Relaxed point defects in InGa2AlO6 (C2/c)

Each is one defect in a periodic cell, named by the atoms that it adds and removes. Nearby atoms may have rearranged, and its site needn't be the most stable one. Unless it was free, the lattice is the bulk crystal's, which may come from another functional.

One interstitial Co atom (Al8CoGa16In8O48, charge +3), loosely relaxed in r2SCAN:
81
Lattice="-8.6807 0 -5.201 0.7476 -8.9911 -5.1961 -0.7476 -8.9911 5.1961" pbc="T T T"
In -8.083 -8.155 -9.076
O -7.34 -11.349 -7.398
O -7.183 -5.285 -7.125
O -7.316 -8.088 -7.032
Ga -5.477 -8.196 -6.691
Al -8.467 -15.51 -6.487
Al -3.786 -10.978 -6.524
Al -8.459 -6.552 -6.506
Ga -6.782 -12.662 -6.271
Ga -2.087 -8.148 -6.266
Ga -6.713 -3.712 -6.214
O -4.926 -12.565 -5.927
O -5.066 -9.803 -5.816
O -4.929 -6.867 -5.586
O -7.751 -15.615 -4.799
O -7.828 -6.55 -4.776
O -2.955 -11.176 -4.746
O -7.475 -12.691 -4.523
O -7.688 -9.961 -4.451
O -2.849 -8.22 -4.544
O -2.971 -5.456 -4.485
O -7.528 -3.694 -4.537
O -7.7 -0.966 -4.514
Ga -5.851 -9.788 -4.116
In -4.38 -12.65 -3.858
In -8.784 -8.195 -3.902
Al -4.16 -6.986 -3.891
In -4.021 -3.669 -3.869
Al -8.763 -2.446 -3.883
Ga -7.193 -14.328 -3.657
Ga -7.12 -5.299 -3.651
Ga -2.43 -9.757 -3.61
O -0.802 -12.69 -3.4
O -5.34 -14.483 -3.333
O -0.594 -9.922 -3.331
O -5.514 -8.177 -3.251
O -5.29 -5.386 -3.316
O -5.567 -17.306 -3.243
O -5.332 -11.082 -2.954
O -0.554 -6.629 -2.982
O -5.24 -2.21 -2.999
O -3.433 -15.871 -2.251
O -3.402 -6.864 -2.193
O -8.453 -11.581 -2.113
O -7.943 -5.268 -1.966
O -3.382 -12.562 -1.906
O -3.202 -9.762 -1.922
O -8.041 -8.082 -1.851
O -3.218 -0.763 -1.928
Ga -0.913 -3.599 -1.788
O -3.169 -3.492 -1.721
Ga -1.56 -12.658 -1.582
Ga -6.201 -8.16 -1.501
In -4.523 -14.359 -1.3
Al -4.509 -10.988 -1.277
In 0.178 -9.824 -1.312
In -4.514 -5.348 -1.301
Ga -2.839 -8.152 -1.039
O -1.142 -14.291 -0.766
O -1.002 -17.062 -0.679
O -5.661 -12.571 -0.717
O -5.864 -9.792 -0.655
O -0.996 -8.027 -0.699
O -1.152 -5.078 -0.632
O -0.911 -11.367 -0.488
O -5.629 -6.852 -0.354
O -1.05 -2.348 -0.37
Co -2.463 -3.5 0.057
O -3.75 -11.103 0.406
O -3.534 -5.006 0.614
O -3.599 -8.181 0.682
Ga -1.871 -14.442 0.953
Ga -6.604 -9.932 1.052
Ga -1.765 -5.531 1.119
Al -0.18 -11.496 1.188
Al -5.056 -7.157 1.35
O -1.517 -12.753 1.64
Ga -3.198 -9.798 1.551
O -1.356 -9.946 1.868
O -1.336 -6.792 2.255
In -0.59 -9.768 3.887

One interstitial Co atom (Al8CoGa16In8O48, charge +1, atomic moments summing to 2 μB), loosely relaxed in r2SCAN:
81
Lattice="-8.6807 0 -5.201 0.7476 -8.9911 -5.1961 -0.7476 -8.9911 5.1961" pbc="T T T"
O -7.316 -11.364 -7.374
O -7.341 -8.056 -7.086
O -7.156 -5.3 -7.141
Ga -5.507 -8.074 -6.732
Al -8.467 -15.508 -6.505
Al -3.894 -10.908 -6.548
In -8.47 -9.836 -6.495
Al -8.48 -6.527 -6.504
Ga -2.072 -8.145 -6.271
Ga -6.731 -3.697 -6.289
Ga -6.779 -12.686 -6.238
O -4.937 -12.528 -5.919
O -5.224 -9.719 -5.923
O -4.928 -6.789 -5.585
O -7.736 -15.637 -4.809
O -3.305 -10.795 -4.796
O -7.728 -6.649 -4.8
O -7.52 -12.723 -4.528
O -7.687 -9.928 -4.46
O -2.816 -8.061 -4.546
O -2.971 -5.364 -4.456
O -7.397 -3.759 -4.533
O -7.672 -0.944 -4.459
Co -1.721 -11.587 -4.45
Ga -5.842 -9.803 -4.149
In -4.198 -12.629 -3.871
Al -8.843 -11.492 -3.906
In -8.852 -8.174 -3.897
In 0.552 -8.151 -3.901
Al -4.163 -6.905 -3.89
In -4.136 -3.624 -3.884
Al -8.582 -2.545 -3.889
Ga -7.166 -14.344 -3.667
Ga -7.121 -5.384 -3.654
Ga -2.55 -9.545 -3.521
O -5.491 -17.156 -3.253
O -5.326 -14.396 -3.319
O -0.63 -12.751 -3.267
O -0.665 -9.89 -3.309
O -5.448 -8.188 -3.275
O -5.295 -5.399 -3.292
O -5.288 -11.091 -2.974
O -0.57 -6.63 -3.001
O -5.301 -2.111 -3.027
O -3.396 -15.829 -2.19
O -8.122 -11.392 -2.194
O -3.381 -6.835 -2.185
O -3.316 -12.54 -1.866
O -8.037 -8.073 -1.878
O -7.895 -5.29 -1.943
O -3.227 -0.766 -1.929
O -3.252 -9.691 -1.845
O -3.311 -3.525 -1.82
Ga -1.447 -3.735 -1.596
Ga -1.487 -12.662 -1.533
Ga -6.191 -8.139 -1.55
In -4.488 -14.305 -1.289
Al -4.536 -10.973 -1.276
In -9.19 -9.84 -1.309
In -4.5 -5.309 -1.278
Ga -2.839 -8.086 -0.977
O -0.978 -17.105 -0.73
O -1.123 -14.288 -0.686
O -5.66 -12.545 -0.734
O -5.861 -9.75 -0.664
O -0.99 -8.075 -0.71
O -1.119 -5.315 -0.667
O -0.903 -11.367 -0.406
O -5.628 -6.847 -0.396
O -0.816 -2.474 -0.365
O -3.775 -11.094 0.412
O -3.572 -8.185 0.725
O -3.709 -5.43 0.74
Ga -1.875 -14.34 1.032
Ga -6.567 -9.764 1.052
Ga -1.866 -5.394 1.052
Al -4.903 -6.964 1.318
Ga -3.193 -9.815 1.559
O -1.487 -12.725 1.896
O -1.359 -9.933 1.896
O -1.297 -6.656 2.21

One interstitial Co atom (Al8CoGa16In8O48, charge -1), loosely relaxed in r2SCAN:
81
Lattice="-8.6807 0 -5.201 0.7476 -8.9911 -5.1961 -0.7476 -8.9911 5.1961" pbc="T T T"
O -7.176 -11.191 -7.354
O -7.158 -5.265 -7.177
O -7.344 -8.041 -7.085
Ga -5.514 -8.179 -6.726
Al -3.791 -11.001 -6.511
Ga -6.771 -12.599 -6.25
Ga -6.785 -3.649 -6.331
Ga -2.122 -8.174 -6.232
O -4.924 -12.533 -5.858
O -5.084 -9.766 -5.856
O -4.947 -6.883 -5.578
O -2.971 -10.956 -4.86
O -7.778 -15.576 -4.839
O -7.735 -6.6 -4.831
O -7.342 -3.661 -4.552
O -7.55 -12.672 -4.547
O -7.69 -9.888 -4.484
O -2.845 -8.168 -4.5
O -2.999 -5.437 -4.457
O -7.655 -0.891 -4.506
Ga -5.845 -9.871 -4.144
Co -1.565 -11.946 -4.036
In 0.552 -8.1 -3.92
Al -4.183 -6.98 -3.882
In -4.174 -3.681 -3.905
Al -8.538 -2.452 -3.882
In -3.955 -12.713 -3.819
Ga -7.156 -14.292 -3.708
Ga -7.206 -5.306 -3.67
Ga -2.51 -9.724 -3.54
O -5.52 -17.213 -3.254
O -5.335 -14.418 -3.343
O -0.608 -9.831 -3.33
O -5.494 -8.244 -3.273
O -5.353 -5.434 -3.328
O -0.141 -12.807 -3.185
O -5.196 -11.154 -3.033
O -0.57 -6.571 -3.043
O -5.277 -2.13 -2.998
O -3.461 -15.889 -2.183
O -8.146 -11.331 -2.234
O -3.454 -6.86 -2.184
O -3.253 -9.73 -1.851
O -8.103 -8.065 -1.902
O -7.806 -5.27 -1.892
O -3.369 -3.582 -1.873
O -3.193 -0.792 -1.932
Ga -1.583 -12.563 -1.71
O -3.482 -12.616 -1.641
Ga -6.268 -8.201 -1.571
Ga -1.528 -3.709 -1.54
Al 0.166 -15.412 -1.335
In -4.593 -14.361 -1.29
Al -4.546 -11.039 -1.281
In 0.147 -9.814 -1.305
Al 0.183 -6.482 -1.335
In -4.639 -5.359 -1.289
Ga -2.882 -8.105 -0.994
O -1.022 -17.049 -0.741
O -1.148 -14.189 -0.737
O -5.743 -12.563 -0.726
O -5.894 -9.818 -0.705
O -1.022 -8.048 -0.733
O -1.107 -5.303 -0.703
O -0.933 -11.356 -0.436
O -5.732 -6.938 -0.401
O -0.884 -2.414 -0.352
O -3.835 -11.115 0.436
O -3.782 -5.678 0.626
O -3.635 -8.269 0.696
Ga -1.889 -14.267 0.981
Ga -6.55 -9.824 1.039
Ga -1.962 -5.252 1.023
Al -0.213 -11.464 1.264
In -0.203 -8.106 1.28
Al -4.936 -7.028 1.294
Ga -3.209 -9.848 1.552
O -1.369 -9.895 1.848
O -1.542 -12.673 1.919
O -1.301 -6.56 2.164
In -0.606 -9.815 3.875

One interstitial Co atom (Al8CoGa16In8O48, atomic moments summing to 1 μB), loosely relaxed in r2SCAN:
81
Lattice="-8.6807 0 -5.201 0.7476 -8.9911 -5.1961 -0.7476 -8.9911 5.1961" pbc="T T T"
O -7.253 -11.27 -7.357
O -7.336 -8.045 -7.074
O -7.16 -5.278 -7.147
Ga -5.499 -8.119 -6.738
Al -3.827 -10.954 -6.552
Al -8.49 -15.481 -6.511
Al -8.485 -6.502 -6.5
Ga -2.092 -8.167 -6.274
Ga -6.751 -3.675 -6.294
Ga -6.789 -12.642 -6.243
O -4.945 -12.532 -5.927
O -5.141 -9.74 -5.901
O -4.926 -6.823 -5.603
O -3.11 -10.87 -4.862
O -7.746 -15.614 -4.814
O -7.73 -6.633 -4.802
O -7.543 -12.699 -4.529
O -7.692 -9.907 -4.459
O -2.831 -8.108 -4.55
O -2.981 -5.394 -4.472
O -7.414 -3.708 -4.537
O -7.68 -0.925 -4.484
Co -1.706 -11.887 -4.17
Ga -5.843 -9.837 -4.163
In -4.118 -12.686 -3.915
Al -8.863 -11.471 -3.891
In 0.558 -8.122 -3.901
Al -4.177 -6.945 -3.907
In -4.164 -3.655 -3.912
Al -8.608 -2.485 -3.865
Ga -7.167 -14.321 -3.673
Ga -7.173 -5.344 -3.655
Ga -2.513 -9.638 -3.575
O -5.517 -17.189 -3.272
O -5.334 -14.411 -3.339
O -0.632 -9.845 -3.305
O -5.475 -8.217 -3.291
O -5.331 -5.418 -3.328
O -0.417 -12.779 -3.117
O -5.246 -11.135 -3.028
O -0.567 -6.611 -2.993
O -5.28 -2.11 -3.039
O -3.427 -15.875 -2.214
O -8.145 -11.36 -2.183
O -3.41 -6.849 -2.211
O -3.197 -0.786 -1.959
O -3.249 -9.714 -1.888
O -8.085 -8.076 -1.886
O -7.868 -5.278 -1.913
O -3.36 -3.559 -1.878
O -3.324 -12.574 -1.834
Ga -6.241 -8.183 -1.581
Ga -1.484 -12.651 -1.508
Ga -1.517 -3.709 -1.539
In -4.502 -14.334 -1.311
Al -4.528 -11.001 -1.313
In 0.183 -9.81 -1.286
In -4.571 -5.348 -1.308
Ga -2.86 -8.103 -1.011
O -5.677 -12.564 -0.76
O -1 -17.07 -0.732
O -1.136 -14.272 -0.654
O -5.874 -9.795 -0.701
O -1.01 -8.06 -0.711
O -1.107 -5.301 -0.672
O -0.917 -11.344 -0.386
O -5.693 -6.905 -0.425
O -0.926 -2.418 -0.319
O -3.777 -11.14 0.38
O -3.619 -8.265 0.678
O -3.769 -5.629 0.657
Ga -6.577 -9.794 1.025
Ga -1.946 -5.315 1.033
Ga -1.892 -14.313 1.063
In -0.206 -8.134 1.303
Al -4.927 -7.024 1.278
Ga -3.201 -9.86 1.523
O -1.519 -12.696 1.937
O -1.366 -9.916 1.876
O -1.309 -6.591 2.193
In -0.595 -9.836 3.898

One interstitial Co atom (Al8CoGa16In8O48, charge +2, atomic moments summing to 2.9 μB), loosely relaxed in r2SCAN:
81
Lattice="-8.6807 0 -5.201 0.7476 -8.9911 -5.1961 -0.7476 -8.9911 5.1961" pbc="T T T"
O -7.314 -11.363 -7.401
O -7.353 -8.11 -7.084
O -7.141 -5.341 -7.145
Ga -5.532 -8.109 -6.703
Al -8.461 -15.557 -6.513
Al -3.881 -10.902 -6.532
Al -8.457 -6.584 -6.517
Ga -6.787 -12.701 -6.289
Ga -2.077 -8.135 -6.286
Ga -6.74 -3.727 -6.28
O -4.935 -12.533 -5.948
O -5.168 -9.726 -5.867
O -4.915 -6.809 -5.597
O -7.74 -15.675 -4.82
O -7.727 -6.678 -4.796
Co -1.811 -12.13 -4.747
O -3.216 -10.93 -4.745
O -2.823 -8.109 -4.556
O -7.436 -12.74 -4.528
O -7.69 -9.968 -4.482
O -2.962 -5.39 -4.48
O -7.465 -3.774 -4.55
O -7.707 -0.993 -4.504
Ga -5.868 -9.751 -4.131
In -4.467 -12.613 -3.87
Al -8.817 -11.534 -3.935
In -8.819 -8.228 -3.905
In 0.554 -8.208 -3.915
Al -4.156 -6.92 -3.893
In -4.108 -3.634 -3.891
Al -8.68 -2.545 -3.894
Ga -7.187 -14.388 -3.676
Ga -7.104 -5.39 -3.673
Ga -2.513 -9.632 -3.577
O -0.672 -9.972 -3.361
O -5.324 -14.472 -3.341
O -0.647 -12.776 -3.273
O -5.474 -8.152 -3.254
O -5.28 -5.388 -3.299
O -5.565 -17.237 -3.242
O -0.559 -6.683 -3.015
O -5.284 -2.144 -3.013
O -5.344 -11.029 -2.94
O -3.404 -15.838 -2.25
O -8.173 -11.445 -2.191
O -3.37 -6.833 -2.189
O -3.34 -12.529 -1.951
O -7.907 -5.321 -1.968
O -3.223 -9.717 -1.885
O -8.037 -8.11 -1.869
O -3.239 -0.758 -1.932
O -3.24 -3.518 -1.824
Ga -1.355 -3.818 -1.705
Ga -1.523 -12.711 -1.55
Ga -6.198 -8.127 -1.518
In -4.485 -14.314 -1.305
Al -4.525 -10.958 -1.275
In 0.162 -9.881 -1.317
In -4.469 -5.301 -1.282
Ga -2.834 -8.114 -1.011
O -0.988 -17.132 -0.734
O -1.14 -14.346 -0.73
O -5.662 -12.555 -0.744
O -0.99 -8.113 -0.711
O -1.074 -5.363 -0.694
O -5.835 -9.732 -0.633
O -0.88 -11.443 -0.43
O -5.592 -6.824 -0.369
O -0.925 -2.517 -0.399
O -3.754 -11.101 0.399
O -3.523 -4.969 0.643
O -3.581 -8.159 0.708
Ga -1.866 -14.424 0.989
Ga -6.618 -9.849 1.048
Ga -1.755 -5.498 1.05
Al -5.026 -7.107 1.35
Ga -3.199 -9.807 1.55
O -1.435 -12.802 1.809
O -1.366 -9.969 1.874
O -1.317 -6.76 2.216
In -0.557 -9.875 3.872

One interstitial Co atom (Al8CoGa16In8O48, charge +4, atomic moments summing to 1 μB), loosely relaxed in r2SCAN:
81
Lattice="-8.6807 0 -5.201 0.7476 -8.9911 -5.1961 -0.7476 -8.9911 5.1961" pbc="T T T"
In -8.065 -8.157 -9.085
O -7.337 -11.348 -7.412
O -7.348 -5.121 -7.095
O -7.314 -8.049 -7.002
Ga -5.463 -8.194 -6.669
Al -8.49 -15.514 -6.485
Al -3.834 -10.979 -6.517
Al -8.476 -6.65 -6.531
Ga -6.817 -12.662 -6.261
Ga -2.099 -8.171 -6.251
O -4.978 -12.58 -5.89
O -5.082 -9.807 -5.804
O -4.977 -6.828 -5.575
O -7.767 -15.587 -4.784
O -2.922 -11.187 -4.771
O -8.071 -6.397 -4.746
O -7.501 -3.656 -4.589
O -7.513 -12.669 -4.519
O -7.702 -9.938 -4.477
O -2.89 -8.228 -4.542
O -2.961 -5.459 -4.462
O -7.712 -0.967 -4.531
Ga -5.865 -9.808 -4.1
In -8.798 -8.198 -3.88
Al -4.186 -6.987 -3.881
Al -8.761 -2.431 -3.894
In -4.347 -12.663 -3.847
In -3.95 -3.667 -3.829
Ga -7.111 -5.248 -3.659
Ga -7.216 -14.289 -3.649
Ga -2.431 -9.763 -3.62
O -0.749 -12.703 -3.474
O -0.588 -9.932 -3.365
O -5.377 -14.472 -3.293
O -5.567 -8.173 -3.258
O -5.302 -5.379 -3.318
O -5.601 -17.33 -3.231
O -0.55 -6.631 -2.984
O -5.249 -2.234 -3.006
O -5.316 -11.095 -2.944
O -3.47 -15.914 -2.243
O -3.456 -6.867 -2.173
O -8.3 -11.499 -2.117
O -7.977 -5.253 -1.991
O -3.339 -12.569 -1.927
O -3.187 -9.758 -1.928
O -3.222 -0.785 -1.922
O -8.069 -8.08 -1.835
Ga -0.332 -3.821 -1.725
O -3.355 -3.477 -1.657
Ga -1.521 -12.685 -1.633
Ga -6.226 -8.189 -1.496
In -4.465 -14.373 -1.289
Al -4.451 -10.988 -1.272
In 0.166 -9.831 -1.332
In -4.607 -5.382 -1.274
Ga -7.284 -12.571 -0.991
Ga -2.861 -8.15 -1.027
O -1.15 -14.292 -0.754
O -1.021 -17.078 -0.661
O -5.536 -12.575 -0.69
O -5.862 -9.823 -0.653
O -1.004 -8.039 -0.707
O -1.331 -5.033 -0.726
O -0.92 -11.379 -0.521
O -0.996 -2.475 -0.455
O -5.679 -6.881 -0.322
Co -2.464 -3.527 -0.109
O -3.71 -11.104 0.414
O -3.466 -4.959 0.591
O -3.624 -8.201 0.685
Ga -1.862 -14.394 0.98
Ga -6.61 -9.948 1.052
Ga -1.551 -5.539 1.071
Al -0.214 -11.461 1.16
Al -5.083 -7.202 1.366
Ga -3.191 -9.802 1.567
O -1.5 -12.722 1.718
O -1.342 -9.951 1.859
O -1.401 -6.818 2.279
In -0.64 -9.775 3.881
